Relaxed structures: Al0.0625Ga0.9375Sb/Al0.4375Ga0.5625Sb on InAs(001)

Each layer is strained to the substrate's lattice, and an alloy is one quasirandom cell.

A superlattice of the two layers (Al12Ga36Sb48), relaxed in r2SCAN:
96
Lattice="8.6069 0 0 0 8.6069 0 0 0 36.9597" pbc="T T T"
Al 8.605 -0.001 0.763
Ga 4.306 4.305 0.767
Ga 8.605 4.306 0.759
Ga 4.306 8.605 0.769
Sb 2.159 0 2.307
Sb 2.151 4.304 2.298
Sb 6.457 4.307 2.302
Sb 6.449 8.604 2.311
Ga 2.155 2.155 3.839
Ga 6.453 2.155 3.839
Ga 2.155 6.453 3.84
Ga 6.453 6.453 3.843
Sb 0.001 2.152 5.373
Sb 4.304 2.154 5.376
Sb 0.001 6.456 5.374
Sb 4.304 6.453 5.377
Ga 0.001 0.001 6.91
Ga 4.304 0.001 6.91
Ga 0.001 4.304 6.909
Ga 4.304 4.304 6.91
Sb 2.153 0.001 8.446
Sb 6.456 0 8.445
Sb 2.155 4.304 8.441
Sb 6.454 4.304 8.441
Ga 2.155 2.156 9.977
Ga 6.454 2.156 9.977
Ga 2.155 6.452 9.977
Ga 6.454 6.452 9.977
Sb 0.001 2.16 11.508
Sb 4.304 2.152 11.514
Sb 0.001 6.448 11.508
Sb 4.304 6.456 11.514
Ga 4.304 0.001 13.05
Ga 0.001 4.304 13.049
Ga 4.304 4.304 13.048
Al 0.001 0.001 13.051
Sb 2.163 0.001 14.592
Sb 6.446 0.001 14.591
Sb 2.155 4.303 14.584
Sb 6.453 4.303 14.582
Ga 2.16 2.154 16.123
Ga 6.447 2.154 16.122
Ga 2.16 6.453 16.121
Ga 6.447 6.453 16.117
Sb 0 2.152 17.649
Sb 8.604 6.455 17.643
Sb 4.304 2.154 17.669
Sb 4.307 6.453 17.665
Ga 4.306 4.306 19.203
Al 8.605 4.307 19.197
Ga 4.306 8.604 19.204
Al 8.605 8.604 19.198
Sb 2.161 4.309 20.74
Sb 6.446 4.303 20.748
Sb 2.158 8.6 20.744
Sb 6.448 0 20.752
Al 2.157 2.154 22.288
Ga 6.445 2.155 22.289
Ga 2.159 6.451 22.284
Ga 6.446 6.451 22.286
Sb 4.311 2.152 23.839
Sb 8.596 2.157 23.824
Sb 0 6.448 23.812
Sb 4.303 6.454 23.827
Ga 4.308 4.307 25.364
Ga 8.602 4.308 25.361
Ga 4.308 8.602 25.365
Al 8.601 8.602 25.367
Sb 2.161 0.001 26.906
Sb 2.153 4.303 26.897
Sb 6.453 4.311 26.909
Sb 6.444 8.597 26.918
Al 2.159 2.153 28.459
Al 6.448 2.152 28.463
Al 2.156 6.453 28.454
Ga 6.444 6.451 28.458
Sb 0 2.151 30.007
Sb 4.303 2.154 30.027
Sb 4.31 6.453 30.016
Sb 8.596 6.455 29.993
Ga 4.308 4.309 31.562
Al 8.603 4.309 31.554
Ga 4.308 8.602 31.563
Al 8.602 8.601 31.555
Sb 6.448 0 33.112
Sb 2.16 4.313 33.095
Sb 6.446 4.304 33.108
Sb 2.158 8.596 33.099
Al 2.158 2.154 34.641
Ga 6.444 2.155 34.648
Ga 2.16 6.452 34.645
Ga 6.446 6.452 34.647
Sb 4.308 2.152 36.197
Sb 8.599 2.159 36.178
Sb 0 6.449 36.172
Sb 4.303 6.455 36.191
